Relaxed point defects in Tb4N5Zr2 (P3m1)

Each is one defect in a periodic cell, named by the atoms that it adds and removes. Nearby atoms may have rearranged, and its site needn't be the most stable one. Unless it was free, the lattice is the bulk crystal's, which may come from another functional.

O in place of one N atom (N44OTb36Zr18, net moment 0.4 μB), relaxed in r2SCAN:
99
Lattice="-5.0797 -8.7982 0 10.1593 0 0 0 0 16.9035" pbc="T T T"
Tb -1.691 -8.796 0.022
Tb 1.696 -8.796 0.021
Tb -3.374 -5.859 0.001
Tb 0.003 -5.867 0.032
Tb 3.379 -5.859 0.001
Tb 1.698 -2.93 0.032
Tb 5.082 -2.932 0.022
Tb 8.466 -2.93 0.032
Tb 0.003 -0.01 0.001
N -1.707 -6.842 1.321
N 1.712 -6.842 1.321
N 0.003 -3.909 1.319
N 3.398 -3.923 1.321
N 6.767 -3.923 1.321
N 1.688 -0.962 1.321
N 5.082 -0.976 1.315
N 8.477 -0.962 1.321
O 5.082 -6.842 1.364
Tb -3.369 -7.828 2.83
Tb 0.003 -7.82 2.819
Tb 3.374 -7.828 2.83
Tb -1.691 -4.887 2.818
Tb 1.696 -4.887 2.818
Tb 5.082 -4.869 2.83
Tb 0.003 -1.953 2.818
Tb 3.39 -1.953 2.819
Tb 6.774 -1.953 2.819
N -1.699 -8.792 4.3
N 1.704 -8.792 4.3
N 5.082 -8.792 4.306
N 0.002 -5.865 4.309
N 3.393 -5.867 4.306
N 6.771 -5.867 4.306
N -1.691 -2.931 4.309
N 1.696 -2.931 4.309
N 5.082 -2.941 4.3
Zr -1.688 -6.84 5.52
Zr 1.693 -6.84 5.52
Zr 5.082 -6.842 5.524
Zr 0.003 -3.909 5.519
Zr 3.386 -3.908 5.52
Zr 6.778 -3.908 5.52
Zr 1.695 -0.979 5.52
Zr 5.082 -0.976 5.512
Zr 8.469 -0.979 5.52
N -3.385 -7.819 6.798
N 0.002 -7.819 6.796
N 3.39 -7.819 6.798
N -1.691 -4.887 6.797
N 1.696 -4.887 6.797
N 5.082 -4.887 6.798
N 0.003 -1.953 6.797
N 3.389 -1.954 6.796
N 6.776 -1.954 6.796
Tb -1.691 -8.797 8.292
Tb 1.695 -8.797 8.291
Tb -3.383 -5.864 8.294
Tb 0.003 -5.864 8.293
Tb 3.388 -5.864 8.294
Tb -1.69 -2.931 8.293
Tb 1.695 -2.931 8.293
Tb 5.082 -2.931 8.292
Tb 0.002 0.001 8.294
N -1.691 -6.842 9.719
N 1.696 -6.842 9.719
N 5.082 -6.842 9.721
N 0.003 -3.909 9.719
N 3.389 -3.909 9.719
N 6.775 -3.909 9.719
N 1.696 -0.976 9.719
N 5.082 -0.976 9.718
N 8.468 -0.976 9.719
Zr -3.385 -7.819 11.021
Zr 0.002 -7.819 11.018
Zr 3.39 -7.818 11.021
Zr -1.691 -4.887 11.019
Zr 1.696 -4.886 11.019
Zr 5.082 -4.888 11.021
Zr 0.003 -1.954 11.019
Zr 3.388 -1.954 11.018
Zr 6.776 -1.954 11.018
N -5.077 -8.796 12.249
N -1.691 -8.797 12.248
N 1.696 -8.796 12.248
N -3.384 -5.864 12.249
N 0.002 -5.863 12.25
N 3.389 -5.864 12.249
N -1.69 -2.932 12.25
N 1.694 -2.932 12.25
N 5.082 -2.932 12.248
Tb -1.691 -6.841 13.649
Tb 1.696 -6.841 13.649
Tb 3.388 -3.909 13.649
Tb 6.776 -3.909 13.649
Tb 1.695 -0.976 13.649
Tb 5.082 -0.976 13.646
Tb 8.469 -0.977 13.649
Tb 5.082 -6.842 13.664
Tb 0.003 -3.909 13.651
